Relaxed surfaces of SnLi6Sb4Cd5 (I-4)

Miller indices refer to the conventional cell with roughly a = 10.6 Å, c = 6.7 Å. A slab's termination, or an adsorbate's site, needn't be the most stable one. Unless it was free, the lattice is the bulk crystal's, which may come from another functional.

A (211) slab (15 Cd, 18 Li, 12 Sb and 3 Sn atoms), relaxed in r2SCAN with the first 16 atoms held:
48
Lattice="8.198 0 0 4.0242 11.8757 0 0 0 25.1279" pbc="T T F"
Li 6.807 2.392 11.061
Li 4.091 7.138 11.88
Li 8.123 9.526 12.029
Li 4.053 11.749 12.045
Li 3.923 2.452 12.064
Li 8.204 4.89 12.128
Sb 5.429 0.092 12.91
Sb 1.236 2.366 12.986
Sn 5.415 4.785 12.997
Sb 9.593 7.206 13.011
Sb 5.404 9.474 13.082
Cd 2.71 4.698 13.846
Cd 6.852 7.052 13.913
Cd 2.708 0.043 13.965
Cd 10.814 9.679 14.034
Cd 6.701 2.493 14.066
Li 5.43 9.486 7.608
Li 6.857 2.367 8.094
Li 2.716 4.72 8.48
Li 10.737 9.481 8.581
Li 2.825 0.071 8.677
Li 6.839 6.978 8.655
Sn 4.063 11.828 8.877
Sb 4.075 7.187 8.954
Sb 4.195 2.414 9.138
Sb 8.009 9.446 9.07
Sb 8.179 4.657 9.187
Cd 9.595 11.805 9.903
Cd 1.405 2.229 9.992
Cd 9.525 7.089 10.044
Cd 5.398 4.855 10.158
Cd 5.277 9.621 10.28
Li 4.025 7.184 14.639
Li 5.454 0.025 15.77
Li 1.293 2.403 15.789
Li 5.459 4.758 15.818
Li 9.404 7.256 15.842
Li 5.371 9.638 15.887
Sb 2.701 0.072 16.945
Sb 2.686 4.831 16.894
Sb 6.807 2.439 17.036
Sb 6.692 7.192 16.957
Sn 10.84 9.535 16.984
Cd 4.049 2.449 17.349
Cd 8.137 0.01 17.406
Cd 8.148 4.854 17.366
Cd 8.138 9.564 17.392
Cd 3.96 7.226 17.629

A (210) slab (25 Cd, 30 Li, 20 Sb and 5 Sn atoms), relaxed in r2SCAN:
80
Lattice="6.7545 0 0 0 23.6224 0 0 0 24.0378" pbc="T T F"
Sn 3.205 7.061 6.895
Sb 3.362 11.879 7.098
Sb 3.366 16.552 7.059
Sb 3.411 2.277 7.185
Li 1.789 9.607 7.191
Sb 3.371 21.265 7.203
Li 1.807 4.55 7.287
Li 1.766 23.601 7.299
Li 1.753 14.209 7.369
Li 1.774 18.9 7.398
Li 6.692 7.078 7.525
Cd 4.559 9.38 7.693
Cd 4.939 23.568 7.734
Cd 4.607 4.782 7.752
Cd 4.727 14.206 7.824
Cd 4.718 18.9 7.84
Cd 1.637 2.403 9.489
Cd 2.062 7.092 9.545
Sb 0.052 9.386 9.451
Cd 1.812 11.806 9.522
Li 5.207 2.407 9.553
Sb 0.06 4.843 9.604
Li 5.11 11.774 9.574
Cd 1.949 16.508 9.566
Li 5.02 16.528 9.578
Cd 1.705 21.231 9.596
Sb 0.082 14.184 9.703
Sb 0.083 18.825 9.724
Li 5.182 21.23 9.675
Sn 0.137 23.617 9.735
Li 4.975 7.106 9.797
Li 3.209 0.041 10.004
Li 1.6 9.405 11.758
Sb 3.395 2.354 11.921
Cd 5.273 9.402 11.948
Li 1.724 4.724 12.019
Cd 5.093 4.724 12.019
Sb 3.416 11.683 11.979
Li 1.853 14.029 12.007
Cd 4.966 14.15 12
Li 0.153 16.536 12.019
Sn 3.396 16.536 12.019
Cd 4.966 18.922 12.038
Li 1.853 19.043 12.03
Cd 5.273 0.047 12.09
Sb 3.395 7.095 12.117
Sb 3.416 21.388 12.059
Li 1.6 0.044 12.28
Li 3.209 9.408 14.034
Li 4.975 2.343 14.241
Sn 0.137 9.454 14.303
Sb 0.083 14.246 14.314
Sb 0.082 18.887 14.335
Sb 0.06 4.606 14.434
Cd 1.705 11.84 14.442
Li 5.182 11.841 14.363
Cd 2.062 2.357 14.492
Cd 1.637 7.046 14.548
Li 5.207 7.042 14.485
Li 5.02 16.544 14.459
Cd 1.949 16.563 14.472
Cd 1.812 21.265 14.516
Li 5.11 21.297 14.463
Sb 0.052 0.063 14.587
Cd 4.718 14.171 16.198
Cd 4.727 18.865 16.214
Cd 4.559 0.069 16.345
Cd 4.607 4.667 16.286
Cd 4.939 9.503 16.304
Li 6.692 2.371 16.512
Li 1.774 14.172 16.64
Li 1.766 9.471 16.739
Li 1.753 18.863 16.668
Li 1.807 4.899 16.751
Sb 3.371 11.806 16.835
Li 1.789 23.465 16.846
Sb 3.411 7.172 16.852
Sb 3.362 21.193 16.94
Sb 3.366 16.52 16.979
Sn 3.205 2.388 17.143

A (211) slab (30 Cd, 36 Li, 24 Sb and 6 Sn atoms), relaxed in r2SCAN with the first 34 atoms held:
96
Lattice="12.539 0 0 -5.262 15.5287 0 0 0 25.9943" pbc="T T F"
Li 1.819 2.085 11.061
Li -0.812 9.85 11.061
Li 5.443 6.18 11.88
Li 2.812 13.945 11.88
Li 8.998 3.128 12.029
Li 9.798 7.697 12.045
Li 6.367 10.893 12.029
Li 7.167 15.461 12.045
Li 4.633 1.564 12.128
Li 0.95 4.836 12.064
Li 2.002 9.329 12.128
Li -1.681 12.6 12.064
Sb -0.801 2.652 12.91
Sb -3.432 10.416 12.91
Sb 7.273 0.991 13.011
Sn 3.639 4.171 12.997
Sb 0.006 7.353 12.986
Sb 4.642 8.756 13.011
Sn 1.007 11.935 12.997
Sb -2.625 15.117 12.986
Sb 8.076 5.687 13.082
Sb 5.445 13.452 13.082
Cd 2.688 6.705 13.846
Cd 0.057 14.47 13.846
Cd 6.247 3.538 13.913
Cd 3.616 11.303 13.913
Cd 10.007 0.628 14.034
Cd -1.721 5.214 13.965
Cd 7.376 8.393 14.034
Cd -4.352 12.978 13.965
Cd 1.881 2.218 14.066
Cd -0.75 9.983 14.066
Li 5.458 6.256 14.933
Li 2.827 14.021 14.933
Li 5.488 13.42 7.599
Li 1.832 2.051 8.107
Li -0.803 9.803 8.089
Li 7.218 8.3 8.394
Li 6.259 3.626 8.452
Li 10.786 5.135 8.465
Li 2.694 6.703 8.496
Li 0.105 14.5 8.506
Li 9.806 0.631 8.594
Li 3.567 11.28 8.67
Li -4.28 12.886 8.704
Sn -2.606 7.771 8.935
Sn 7.26 15.486 8.9
Sb 5.422 6.235 9.004
Sb 2.871 13.963 8.984
Sb 8.912 3.161 9.145
Sb 6.282 10.951 9.061
Sb 4.443 1.557 9.195
Sb 0.967 4.566 9.163
Sb 1.787 9.284 9.223
Sb -1.618 12.357 9.155
Cd 11.608 2.477 9.898
Cd 9.004 10.236 9.874
Cd -2.662 14.95 9.937
Cd 7.171 1.05 10.032
Cd 8.155 5.84 10.035
Cd -0.071 7.144 9.984
Cd 4.532 8.768 10.019
Cd 3.699 4.236 10.141
Cd 1.071 11.965 10.134
Cd 5.574 13.596 10.265
Li -3.495 10.41 15.615
Li 7.279 1.255 15.818
Li -0.815 2.591 15.752
Li 3.625 4.078 15.8
Li 0.095 7.282 15.785
Li 4.594 8.989 15.822
Li 0.968 11.878 15.797
Li -2.539 15.119 15.785
Li 8.269 5.724 15.857
Li 5.624 13.547 15.881
Sb 2.87 6.782 16.947
Sb 0.248 14.577 16.927
Sn 9.892 0.553 17.006
Sb 6.337 3.789 17.017
Sb -1.654 5.202 16.971
Sb 3.645 11.536 16.992
Sb 1.88 2.091 17.078
Sn 7.274 8.358 17.077
Sb -0.798 9.888 17.125
Sb -4.309 12.961 17.061
Cd 4.605 1.639 17.422
Cd 9.044 3.124 17.446
Cd 1.042 4.723 17.396
Cd -2.607 7.751 17.421
Cd 6.308 10.907 17.444
Cd -1.575 12.567 17.362
Cd -0.001 0.068 17.507
Cd 1.948 9.358 17.452
Cd 2.89 14.135 17.838
Cd 5.519 6.368 17.853
Li -3.483 10.401 18.433

A (132) slab (25 Cd, 30 Li, 20 Sb and 5 Sn atoms), relaxed in r2SCAN with the first 16 atoms held:
80
Lattice="8.198 0 0 -2.6329 19.3579 0 0 0 24.1675" pbc="T T F"
Li -0.029 2.918 11.94
Cd 2.705 0.848 11.998
Cd -0.045 8.658 11.977
Sb 0.155 11.603 12.049
Sb 2.795 15.57 12.031
Sn 0 0 12.092
Cd 5.49 4.839 12.092
Li 2.715 6.626 12.08
Sb 5.412 7.757 12.139
Li 2.783 9.679 12.092
Li 5.667 10.682 12.143
Li 0.075 14.518 12.092
Sb 2.769 3.785 12.151
Cd 2.889 12.685 12.166
Cd 5.582 16.525 12.227
Li 2.777 18.489 12.206
Sn 2.701 15.483 6.911
Sb 5.55 7.704 7.132
Sb 2.491 3.964 7.188
Sb -0.046 11.624 7.165
Li 2.834 18.306 7.25
Sb 5.537 19.266 7.24
Li -0.09 2.652 7.356
Li 2.867 6.928 7.352
Li 0.028 14.461 7.358
Li 5.544 10.594 7.451
Cd 5.215 16.436 7.62
Li -0.092 5.862 7.668
Cd 4.999 5.031 7.828
Cd 2.456 12.857 7.835
Cd 2.391 1.199 7.872
Cd -0.186 8.923 7.858
Cd 1.457 16.273 9.383
Li 1.372 10.67 9.546
Sb 6.855 3.898 9.609
Cd 4.171 8.562 9.582
Cd -1.262 12.502 9.625
Li 4.154 14.417 9.596
Cd 6.993 0.977 9.694
Sn 1.444 7.673 9.725
Li -1.192 18.322 9.676
Sb 1.563 19.307 9.677
Li 4.116 2.853 9.766
Cd 1.542 4.824 9.792
Sb 4.154 11.508 9.776
Sb -1.317 15.435 9.76
Li 6.751 6.883 9.868
Li 4.067 17.482 9.966
Li 1.231 2.049 14.209
Li 4.095 14.582 14.291
Sb 6.963 3.853 14.392
Sb 1.46 7.817 14.413
Cd -1.241 12.427 14.405
Cd 6.824 0.859 14.454
Li 6.893 6.763 14.519
Sn 4.21 11.611 14.482
Sb -1.195 15.411 14.532
Li -1.253 18.38 14.5
Sb 1.434 19.34 14.55
Li 4.215 2.889 14.618
Li 1.378 10.768 14.555
Cd 1.601 16.426 14.557
Cd 4.259 8.751 14.674
Cd 1.578 4.886 14.751
Cd 5.136 4.996 16.333
Cd -0.285 9.032 16.288
Cd 5.303 16.794 16.306
Cd 2.502 12.746 16.361
Li 5.471 13.632 16.524
Cd 2.538 1.305 16.612
Li 2.842 6.826 16.787
Li 5.451 10.489 16.839
Li 0.313 14.605 16.779
Li 0.034 3.015 16.874
Li 2.883 18.425 16.853
Sb 8.154 0.124 16.952
Sb 5.552 7.724 17.024
Sb -0.105 11.788 17.007
Sb 2.921 15.495 17.025
Sn 2.694 4.001 17.258

A (310) slab (40 Cd, 48 Li, 32 Sb and 8 Sn atoms), relaxed in r2SCAN:
128
Lattice="6.7545 0 0 0 33.4071 0 0 0 27.7428" pbc="T T F"
Sb 3.26 25.951 7.228
Sb 6.544 9.412 7.276
Li 3.691 9.963 7.546
Cd 5.094 27.845 7.725
Li 5.167 7.004 7.867
Li 1.739 23.642 7.986
Sb 0.114 4.764 8.076
Sb 3.408 21.403 8.074
Cd 4.755 23.842 8.347
Sn 6.601 0.016 8.433
Li 5.189 2.653 8.449
Cd 1.237 7.36 8.457
Sn 3.234 16.644 8.537
Li 1.818 19.18 8.454
Cd 1.246 2.385 9.009
Cd 4.601 19.024 9.022
Li 3.414 0.157 9.076
Li 6.73 16.737 9.142
Li 1.074 10.763 9.282
Li 1.867 14.204 9.3
Li 5.284 31.089 9.372
Sb 0.144 28.726 9.548
Sb 3.511 11.957 9.574
Cd 4.67 14.506 9.64
Cd 1.338 31.372 9.552
Cd 1.949 26.383 9.747
Cd 5.399 9.544 9.879
Li 4.964 26.223 10.008
Sb 3.455 7.388 10.218
Sb 0.094 24.085 10.255
Cd 5.224 5.068 10.418
Li 1.775 5.035 10.476
Cd 1.829 21.691 10.467
Li 5.138 21.685 10.481
Sb 0.099 19.303 10.748
Sb 3.494 2.611 10.751
Cd 5.491 0.403 11.093
Cd 2.07 17.021 11.156
Li 1.679 0.452 11.374
Li 4.986 17.061 11.381
Sb 0.081 14.823 11.507
Sb 3.459 31.513 11.461
Cd 4.958 29.007 11.739
Li 3.263 9.934 11.832
Li 5.26 12.318 11.812
Cd 1.659 12.363 11.817
Li 1.937 29.18 11.911
Sn 0.148 9.988 12.215
Li 0.166 26.719 12.203
Sn 3.363 26.701 12.232
Cd 1.673 7.613 12.553
Li 5.21 7.604 12.564
Li 1.828 24.239 12.588
Cd 4.979 24.372 12.57
Sb 0.068 5.255 12.888
Sb 3.431 21.941 12.912
Li 5.047 2.999 13.129
Li 1.624 19.63 13.131
Cd 5.244 19.652 13.142
Cd 1.89 3.006 13.256
Sb 0.057 0.681 13.628
Sb 3.41 17.407 13.702
Li 1.763 15 13.892
Cd 5.094 15.008 13.885
Cd 1.717 31.762 13.857
Li 5.14 31.77 13.851
Sb 0.033 29.363 14.041
Sb 3.434 12.682 14.115
Cd 5.267 10.357 14.487
Li 1.669 10.364 14.614
Cd 1.867 27.118 14.6
Li 5.001 27.14 14.612
Sb 0.053 24.829 14.831
Sb 3.445 8.108 14.855
Li 1.833 5.759 15.178
Cd 5.05 5.75 15.19
Cd 1.602 22.398 15.173
Li 5.205 22.531 15.155
Sn 3.526 3.375 15.528
Li 3.543 20.051 15.54
Sn 6.74 20.069 15.511
Li 5.314 17.59 15.832
Li 1.882 1.045 15.93
Cd 5.036 1 15.926
Li 6.641 3.429 15.911
Cd 1.581 17.763 16.004
Sb 3.458 31.947 16.236
Sb 0.082 15.257 16.282
Li 5.057 12.911 16.369
Li 1.608 29.709 16.362
Cd 5.447 29.749 16.587
Cd 2.114 12.96 16.65
Sb 0.117 10.752 16.992
Sb 3.476 27.466 16.995
Cd 1.846 8.295 17.325
Li 5.152 8.328 17.266
Li 1.761 25.085 17.261
Cd 5.207 25.079 17.276
Sb 0.077 5.975 17.524
Sb 3.472 22.685 17.487
Li 1.587 20.547 17.735
Cd 2.022 3.819 17.864
Cd 5.327 20.387 17.995
Cd 1.293 32.264 18.103
Sb 0.133 1.406 18.169
Cd 4.715 15.398 18.191
Sb 3.522 18.044 18.195
Li 1.907 15.681 18.371
Li 5.244 32.566 18.443
Li 4.452 2.6 18.461
Li 3.353 30.033 18.6
Cd 4.623 10.978 18.734
Li 0.037 13.206 18.667
Cd 1.224 27.746 18.721
Sn 6.611 30.126 19.206
Cd 4.614 6.003 19.286
Li 1.812 10.71 19.294
Sn 3.223 13.347 19.31
Li 5.195 27.59 19.289
Cd 1.378 22.928 19.396
Sb 3.491 8.599 19.667
Sb 0.031 25.367 19.669
Li 5.117 23.128 19.757
Li 1.789 6.359 19.876
Cd 1.716 18.925 20.018
Li 0.313 3.4 20.197
Sb 3.167 3.951 20.467
Sb 6.637 20.819 20.515
